Relaxed crystal structures

MgAl4SiP6 (C222), relaxed in r2SCAN:
{"group": "C222", "cell": {"a": 16.179, "b": 5.526, "c": 5.526}, "sites": [["Mg", "2a", 0, 0, 0], ["Si", "2c", 0.5, 0, 0.5], ["Al", "4e", 0.3358, 0, 0], ["Al", "4f", 0.1681, 0, 0.5], ["P", "8l", 0.0832, 0.2655, 0.2688], ["P", "4k", 0.25, 0.25, 0.7607]]}

MgAl2SiP4 (P-42m), relaxed in r2SCAN:
{"group": "P-42m", "cell": {"a": 5.552, "c": 5.352}, "sites": [["Mg", "1a", 0, 0, 0], ["Si", "1d", 0.5, 0.5, 0], ["Al", "2f", 0.5, 0, 0.5], ["P", "4n", 0.2637, 0.2637, 0.2484]]}

MgAl4SiP6 (P-421m), relaxed in r2SCAN:
{"group": "P-42_1m", "cell": {"a": 5.533, "c": 16.133}, "sites": [["Mg", "2c", 0, 0.5, 0.1628], ["Si", "2c", 0, 0.5, 0.8324], ["Al", "2a", 0, 0, 0], ["Al", "4d", 0, 0, 0.3323], ["Al", "2c", 0, 0.5, 0.5039], ["P", "4e", 0.2725, 0.7725, 0.0823], ["P", "4e", 0.2348, 0.7348, 0.7508], ["P", "4e", 0.2431, 0.7431, 0.4162]]}

MgAl4SiP6 (I212121), relaxed in r2SCAN:
{"group": "I2_12_12_1", "cell": {"a": 5.573, "b": 5.482, "c": 32.33}, "sites": [["Mg", "4c", 0, 0.25, 0.2088], ["Si", "4c", 0, 0.25, 0.7088], ["Al", "4c", 0, 0.25, 0.0407], ["Al", "4c", 0, 0.25, 0.3755], ["Al", "4c", 0, 0.25, 0.5431], ["Al", "4c", 0, 0.25, 0.8731], ["P", "4a", 0.7164, 0, 0.25], ["P", "8d", 0.7385, 0.5229, 0.1672], ["P", "8d", 0.2469, 0.4915, 0.0838], ["P", "4b", 0.25, -0.0053, 0]]}

MgAl4SiP6 (P21), relaxed in r2SCAN:
{"group": "P2_1", "cell": {"a": 7.804, "b": 6.354, "c": 11.566, "beta": 120.34}, "sites": [["Mg", "2a", 0.3318, 0.5, 0.107], ["Si", "2a", 0.8393, 0.5006, 0.1172], ["Al", "2a", 0.3272, 0.5025, 0.443], ["Al", "2a", 0.841, 0.5022, 0.4465], ["Al", "2a", 0.3328, 0.5009, 0.7822], ["Al", "2a", 0.8323, 0.5002, 0.7757], ["P", "2a", 0.3262, 0.8974, 0.101], ["P", "2a", 0.8471, 0.8552, 0.1248], ["P", "2a", 0.3404, 0.8772, 0.4505], ["P", "2a", 0.8265, 0.8768, 0.44], ["P", "2a", 0.3147, 0.8748, 0.7773], ["P", "2a", 0.8494, 0.8744, 0.7788]]}
